Relaxed surfaces of Ca2Al2O5 (Ima2)

Miller indices refer to the conventional cell with roughly a = 14.5 Å, b = 5.5 Å, c = 5.3 Å. A slab's termination, or an adsorbate's site, needn't be the most stable one. Unless it was free, the lattice is the bulk crystal's, which may come from another functional.

A (010) slab with H added as an adsorbate (12 Al, 12 Ca, 1 H and 30 O atoms, net moment 0.7 μB), relaxed in RPBE with the first 33 atoms held:
55
Lattice="5.3387 0 0 0 14.6159 0 0 0 23.2682" pbc="T T F"
O 1.486 0.048 6.592
O 1.486 7.26 6.592
O 1.986 10.962 6.73
Al 0.336 10.962 7.192
O 5.045 2.128 7.311
O 5.045 5.18 7.311
Ca 2.729 1.646 7.487
Ca 2.729 5.662 7.487
Ca 2.703 8.987 7.498
Ca 2.703 12.936 7.498
O 5.03 9.439 7.711
O 5.03 12.485 7.711
Al 0.206 0.405 7.772
Al 0.206 6.903 7.772
Al 0.135 3.654 8.104
O 1.937 3.654 8.472
O 3.982 0.176 8.906
O 3.982 7.132 8.906
O 1.284 0.433 9.186
O 1.284 6.875 9.186
O 4.633 3.654 9.711
O 2.558 9.393 9.876
O 2.558 12.531 9.876
Ca 5.284 8.925 9.994
Ca 5.284 12.998 9.994
Al 2.84 3.654 10.098
Al 2.617 0 10.384
Al 2.617 7.308 10.384
Al 2.84 10.962 10.671
Ca 5.284 1.617 10.774
Ca 5.284 5.69 10.774
O 2.558 2.085 10.892
O 2.558 5.223 10.892
O 4.642 10.955 11.047
O 1.298 7.782 11.579
O 4.009 14.385 11.669
O 1.362 14.326 11.793
O 4 7.439 11.932
O 1.965 10.945 12.303
Al 0.156 10.98 12.651
O 4.959 4.861 12.964
Al 0.209 7.771 12.982
O 5.138 1.834 13.106
Al 0.047 14.353 13.069
Ca 2.764 1.583 13.204
Ca 2.765 12.97 13.216
Ca 2.707 5.512 13.278
Ca 2.736 8.917 13.308
O 5.08 12.514 13.409
O 5.057 9.464 13.469
Al 0.361 3.437 13.566
O 2.003 3.503 14.054
O 1.441 7.276 14.149
O 1.438 14.51 14.391
H 1.149 14.541 15.314

A (010) slab (12 Al, 12 Ca and 30 O atoms), relaxed in RPBE with the first 33 atoms held:
54
Lattice="5.3387 0 0 0 14.6159 0 0 0 23.2682" pbc="T T F"
O 1.486 0.048 6.592
O 1.486 7.26 6.592
O 1.986 10.962 6.73
Al 0.336 10.962 7.192
O 5.045 2.128 7.311
O 5.045 5.18 7.311
Ca 2.729 1.646 7.487
Ca 2.729 5.662 7.487
Ca 2.703 8.987 7.498
Ca 2.703 12.936 7.498
O 5.03 9.439 7.711
O 5.03 12.485 7.711
Al 0.206 0.405 7.772
Al 0.206 6.903 7.772
Al 0.135 3.654 8.104
O 1.937 3.654 8.472
O 3.982 0.176 8.906
O 3.982 7.132 8.906
O 1.284 0.433 9.186
O 1.284 6.875 9.186
O 4.633 3.654 9.711
O 2.558 9.393 9.876
O 2.558 12.531 9.876
Ca 5.284 8.925 9.994
Ca 5.284 12.998 9.994
Al 2.84 3.654 10.098
Al 2.617 0 10.384
Al 2.617 7.308 10.384
Al 2.84 10.962 10.671
Ca 5.284 1.617 10.774
Ca 5.284 5.69 10.774
O 2.558 2.085 10.892
O 2.558 5.223 10.892
O 4.632 10.963 11.078
O 1.297 7.798 11.573
O 1.289 14.244 11.607
O 3.974 14.422 11.733
O 4.007 7.423 11.96
O 1.95 10.927 12.299
Al 0.158 11.027 12.679
O 4.894 4.671 12.909
Al 0.205 7.815 12.973
Al 0.31 14.347 13.096
Ca 2.791 1.553 13.247
O 5.162 1.69 13.231
Ca 2.813 12.95 13.181
Ca 2.707 5.47 13.277
Ca 2.73 8.921 13.325
O 5.048 9.495 13.482
O 5.107 12.573 13.452
Al 0.354 3.33 13.614
O 1.988 3.497 14.069
O 1.408 7.251 14.127
O 1.701 14.485 14.227

A (010) slab (12 Al, 12 Ca and 30 O atoms), relaxed in r2SCAN:
54
Lattice="5.228 0 0 0 14.3727 0 0 0 23.1011" pbc="T T F"
O 1.444 0.012 7.789
O 1.444 7.174 7.789
O 1.97 10.78 8.06
Al 0.332 10.78 8.475
O 4.954 2.056 8.55
O 4.954 5.13 8.55
Ca 2.641 1.604 8.691
Ca 2.641 5.582 8.691
Ca 2.633 8.814 8.789
Ca 2.633 12.745 8.789
Al 0.178 0.313 8.962
Al 0.178 6.873 8.962
O 4.955 9.251 8.974
O 4.955 12.308 8.974
Al 0.131 3.593 9.278
O 1.903 3.593 9.639
O 3.893 0.162 10.11
O 3.893 7.024 10.11
O 1.264 0.343 10.34
O 1.264 6.843 10.34
O 4.552 3.593 10.871
O 2.506 9.22 11.121
O 2.506 12.339 11.121
Al 2.79 3.593 11.23
Ca 5.185 8.762 11.243
Ca 5.185 12.797 11.243
Al 2.575 0 11.551
Al 2.575 7.186 11.551
Ca 5.185 1.576 11.858
Ca 5.185 5.611 11.858
Al 2.79 10.78 11.871
O 2.506 2.034 11.98
O 2.506 5.152 11.98
O 4.552 10.78 12.23
O 1.264 7.53 12.761
O 1.264 14.029 12.761
O 3.893 7.348 12.991
O 3.893 14.211 12.991
O 1.903 10.78 13.462
Al 0.131 10.78 13.823
O 4.955 2.065 14.128
O 4.955 5.122 14.128
Al 0.178 7.5 14.139
Al 0.178 14.059 14.139
Ca 2.633 1.628 14.312
Ca 2.633 5.558 14.312
Ca 2.641 8.79 14.41
Ca 2.641 12.769 14.41
Al 0.332 3.593 14.626
O 4.954 9.242 14.551
O 4.954 12.317 14.551
O 1.97 3.593 15.041
O 1.444 7.199 15.312
O 1.444 14.36 15.312

A (010) slab with F added as an adsorbate (12 Al, 12 Ca, 1 F and 30 O atoms, net moment 1 μB), relaxed in r2SCAN with the first 33 atoms held:
55
Lattice="5.228 0 0 0 14.3727 0 0 0 23.1011" pbc="T T F"
O 1.444 0.012 6.539
O 1.444 7.174 6.539
O 1.97 10.78 6.81
Al 0.332 10.78 7.225
O 4.954 2.056 7.3
O 4.954 5.13 7.3
Ca 2.641 1.604 7.441
Ca 2.641 5.582 7.441
Ca 2.633 8.814 7.539
Ca 2.633 12.745 7.539
Al 0.178 0.313 7.712
Al 0.178 6.873 7.712
O 4.955 9.251 7.724
O 4.955 12.308 7.724
Al 0.131 3.593 8.028
O 1.903 3.593 8.389
O 3.893 0.162 8.86
O 3.893 7.024 8.86
O 1.264 0.343 9.09
O 1.264 6.843 9.09
O 4.552 3.593 9.621
O 2.506 9.22 9.871
O 2.506 12.339 9.871
Al 2.79 3.593 9.98
Ca 5.185 8.762 9.993
Ca 5.185 12.797 9.993
Al 2.575 0 10.301
Al 2.575 7.186 10.301
Ca 5.185 1.576 10.608
Ca 5.185 5.611 10.608
Al 2.79 10.78 10.621
O 2.506 2.034 10.73
O 2.506 5.152 10.73
O 4.559 10.789 10.973
O 1.284 14.057 11.522
O 3.905 7.401 11.591
O 3.911 14.196 11.649
O 1.263 7.493 11.662
O 1.927 10.754 12.211
Al 0.16 10.859 12.556
O 4.861 4.637 12.652
Al 5.153 7.6 12.931
O 5.076 1.71 13.029
Al 0.271 14.161 12.956
Ca 2.73 1.528 13.053
Ca 2.753 5.389 13.067
Ca 2.725 12.756 13.075
Ca 2.618 8.774 13.224
O 4.964 9.348 13.298
O 5.013 12.391 13.292
Al 0.385 3.319 13.387
O 1.997 3.467 13.846
O 1.324 7.038 13.871
F 3.96 7.082 14.146
O 1.632 14.29 14.091

A (010) slab with F added as an adsorbate (12 Al, 12 Ca, 1 F and 30 O atoms, net moment 1 μB), relaxed in r2SCAN with the first 33 atoms held:
55
Lattice="5.228 0 0 0 14.3727 0 0 0 23.1011" pbc="T T F"
O 1.444 0.012 6.539
O 1.444 7.174 6.539
O 1.97 10.78 6.81
Al 0.332 10.78 7.225
O 4.954 2.056 7.3
O 4.954 5.13 7.3
Ca 2.641 1.604 7.441
Ca 2.641 5.582 7.441
Ca 2.633 8.814 7.539
Ca 2.633 12.745 7.539
Al 0.178 0.313 7.712
Al 0.178 6.873 7.712
O 4.955 9.251 7.724
O 4.955 12.308 7.724
Al 0.131 3.593 8.028
O 1.903 3.593 8.389
O 3.893 0.162 8.86
O 3.893 7.024 8.86
O 1.264 0.343 9.09
O 1.264 6.843 9.09
O 4.552 3.593 9.621
O 2.506 9.22 9.871
O 2.506 12.339 9.871
Al 2.79 3.593 9.98
Ca 5.185 8.762 9.993
Ca 5.185 12.797 9.993
Al 2.575 0 10.301
Al 2.575 7.186 10.301
Ca 5.185 1.576 10.608
Ca 5.185 5.611 10.608
Al 2.79 10.78 10.621
O 2.506 2.034 10.73
O 2.506 5.152 10.73
O 4.546 10.761 11.009
O 1.263 13.939 11.497
O 1.317 7.53 11.56
O 3.925 7.456 11.581
O 3.896 14.223 11.8
O 1.906 10.81 12.217
O 4.706 2.619 12.582
Al 0.143 10.716 12.593
Al 0.147 13.92 12.844
O 5.046 5.565 12.915
Al 0.162 7.373 12.882
Ca 2.729 8.829 13.019
Ca 2.596 1.828 13.119
Ca 2.701 5.431 13.194
Ca 2.623 12.817 13.207
O 4.999 9.161 13.316
O 4.93 12.239 13.339
Al 0.04 3.905 13.618
O 1.706 3.651 13.821
O 1.314 0.084 14.001
O 1.61 7.252 14.004
F 4.159 4.112 14.887

A (010) slab with F added as an adsorbate (12 Al, 12 Ca, 1 F and 30 O atoms, net moment 1 μB), relaxed in r2SCAN with the first 33 atoms held:
55
Lattice="5.228 0 0 0 14.3727 0 0 0 23.1011" pbc="T T F"
O 1.444 0.012 6.539
O 1.444 7.174 6.539
O 1.97 10.78 6.81
Al 0.332 10.78 7.225
O 4.954 2.056 7.3
O 4.954 5.13 7.3
Ca 2.641 1.604 7.441
Ca 2.641 5.582 7.441
Ca 2.633 8.814 7.539
Ca 2.633 12.745 7.539
Al 0.178 0.313 7.712
Al 0.178 6.873 7.712
O 4.955 9.251 7.724
O 4.955 12.308 7.724
Al 0.131 3.593 8.028
O 1.903 3.593 8.389
O 3.893 0.162 8.86
O 3.893 7.024 8.86
O 1.264 0.343 9.09
O 1.264 6.843 9.09
O 4.552 3.593 9.621
O 2.506 9.22 9.871
O 2.506 12.339 9.871
Al 2.79 3.593 9.98
Ca 5.185 8.762 9.993
Ca 5.185 12.797 9.993
Al 2.575 0 10.301
Al 2.575 7.186 10.301
Ca 5.185 1.576 10.608
Ca 5.185 5.611 10.608
Al 2.79 10.78 10.621
O 2.506 2.034 10.73
O 2.506 5.152 10.73
O 4.57 10.774 10.94
O 1.245 14.043 11.493
O 1.289 7.409 11.557
O 3.938 7.362 11.584
O 3.881 14.272 11.782
O 1.902 10.781 12.199
Al 0.137 10.729 12.537
O 4.779 2.565 12.694
Al 0.113 13.912 12.809
Al 0.128 7.469 12.874
Ca 2.606 1.765 13.03
Ca 2.668 5.725 12.985
O 4.99 5.525 13.072
O 4.925 9.207 13.298
O 4.936 12.25 13.285
Al 0.303 3.903 13.398
Ca 2.562 12.636 13.595
O 1.942 3.775 13.772
Ca 2.641 9.234 13.825
O 1.257 0.119 13.994
O 1.526 7.349 14.039
F 2.464 11.011 14.991

A (010) slab with F added as an adsorbate (12 Al, 12 Ca, 1 F and 30 O atoms, net moment 1 μB), relaxed in r2SCAN with the first 33 atoms held:
55
Lattice="5.228 0 0 0 14.3727 0 0 0 23.1011" pbc="T T F"
O 1.444 0.012 6.539
O 1.444 7.174 6.539
O 1.97 10.78 6.81
Al 0.332 10.78 7.225
O 4.954 2.056 7.3
O 4.954 5.13 7.3
Ca 2.641 1.604 7.441
Ca 2.641 5.582 7.441
Ca 2.633 8.814 7.539
Ca 2.633 12.745 7.539
Al 0.178 0.313 7.712
Al 0.178 6.873 7.712
O 4.955 9.251 7.724
O 4.955 12.308 7.724
Al 0.131 3.593 8.028
O 1.903 3.593 8.389
O 3.893 0.162 8.86
O 3.893 7.024 8.86
O 1.264 0.343 9.09
O 1.264 6.843 9.09
O 4.552 3.593 9.621
O 2.506 9.22 9.871
O 2.506 12.339 9.871
Al 2.79 3.593 9.98
Ca 5.185 8.762 9.993
Ca 5.185 12.797 9.993
Al 2.575 0 10.301
Al 2.575 7.186 10.301
Ca 5.185 1.576 10.608
Ca 5.185 5.611 10.608
Al 2.79 10.78 10.621
O 2.506 2.034 10.73
O 2.506 5.152 10.73
O 4.541 10.779 10.993
O 1.271 7.494 11.541
O 1.271 14.066 11.54
O 3.888 7.392 11.652
O 3.887 14.167 11.653
O 1.883 10.78 12.2
Al 0.109 10.779 12.601
O 4.984 1.904 12.859
O 4.985 5.283 12.859
Al 0.117 7.343 12.874
Al 0.117 14.215 12.874
Ca 2.635 1.735 13.121
Ca 2.637 5.45 13.123
Ca 2.638 8.793 13.087
Ca 2.638 12.766 13.087
O 4.952 9.194 13.283
O 4.951 12.364 13.283
Al 0.109 3.593 13.585
O 1.802 3.593 13.651
O 1.476 7.194 14.029
O 1.475 14.364 14.03
F 4.266 3.596 14.882

A (010) slab (12 Al, 12 Ca and 30 O atoms), relaxed in r2SCAN with the first 33 atoms held:
54
Lattice="5.228 0 0 0 14.3727 0 0 0 23.1011" pbc="T T F"
O 1.444 0.012 6.539
O 1.444 7.174 6.539
O 1.97 10.78 6.81
Al 0.332 10.78 7.225
O 4.954 2.056 7.3
O 4.954 5.13 7.3
Ca 2.641 1.604 7.441
Ca 2.641 5.582 7.441
Ca 2.633 8.814 7.539
Ca 2.633 12.745 7.539
Al 0.178 0.313 7.712
Al 0.178 6.873 7.712
O 4.955 9.251 7.724
O 4.955 12.308 7.724
Al 0.131 3.593 8.028
O 1.903 3.593 8.389
O 3.893 0.162 8.86
O 3.893 7.024 8.86
O 1.264 0.343 9.09
O 1.264 6.843 9.09
O 4.552 3.593 9.621
O 2.506 9.22 9.871
O 2.506 12.339 9.871
Al 2.79 3.593 9.98
Ca 5.185 8.762 9.993
Ca 5.185 12.797 9.993
Al 2.575 0 10.301
Al 2.575 7.186 10.301
Ca 5.185 1.576 10.608
Ca 5.185 5.611 10.608
Al 2.79 10.78 10.621
O 2.506 2.034 10.73
O 2.506 5.152 10.73
O 4.551 10.778 10.993
O 1.269 7.585 11.502
O 1.275 14.061 11.522
O 3.903 14.189 11.659
O 3.905 7.312 11.814
O 1.91 10.746 12.215
Al 0.143 10.833 12.58
O 4.828 4.715 12.732
Al 0.174 7.619 12.865
Al 0.235 14.154 12.942
O 5.037 1.736 13.013
Ca 2.688 1.534 13.053
Ca 2.627 5.436 13.068
Ca 2.692 12.753 13.091
Ca 2.642 8.769 13.205
O 4.943 9.303 13.33
O 4.989 12.374 13.296
Al 0.334 3.345 13.401
O 1.959 3.474 13.822
O 1.366 7.123 14.022
O 1.584 14.294 14.089

A (011) slab (12 Al, 12 Ca and 30 O atoms), relaxed in r2SCAN with the first 18 atoms held:
54
Lattice="7.519 0 0 -3.7595 7.1863 0 0 0 24.7952" pbc="T T F"
O 5.811 2.03 11.267
O -1.708 5.157 11.267
Al 1.749 3.593 11.438
Al 2.217 0 11.533
Al 5.977 0 11.533
O 0.343 0.15 11.546
O 0.343 7.037 11.546
O 2.488 2.03 11.69
O 2.488 5.157 11.69
Al -1.432 3.593 11.997
O 0.285 3.593 12.468
Ca 4.041 1.543 13.344
Ca 4.041 5.644 13.344
O 6.026 0.15 13.407
O -1.493 7.037 13.407
Ca 0.472 1.543 13.528
O 5.106 3.593 13.495
Ca 0.472 5.644 13.528
O 1.937 1.954 7.724
O 1.937 5.232 7.724
Al 2.122 0.135 7.845
O 4.003 0.101 7.751
O -3.516 7.086 7.751
Al 2.122 7.051 7.845
O 5.967 2 7.941
Al 5.389 3.593 7.885
O -1.552 5.186 7.941
Al 2.179 3.593 8.226
O 3.886 3.593 8.768
Ca 0.166 1.569 9.415
Ca 0.166 5.617 9.415
O 2.169 0.12 9.695
Ca 4.11 1.505 9.653
Ca 4.11 5.681 9.653
O 2.169 7.067 9.695
O 1.18 3.593 9.774
O 2.192 1.995 15.18
Al 5.616 3.593 15.178
O 2.192 5.192 15.18
Al 6.087 0.048 15.272
O 4.205 0.125 15.328
O -3.314 7.061 15.328
Al -1.432 7.139 15.272
O 6.336 2.033 15.512
O -1.183 5.153 15.512
Al 2.451 3.593 15.87
O 4.199 3.593 16.31
Ca 0.53 1.619 16.996
Ca 0.53 5.567 16.996
Ca 4.23 1.437 17.119
Ca 4.23 5.75 17.119
O 2.319 0.049 17.242
O 2.319 7.137 17.242
O 1.489 3.593 17.341
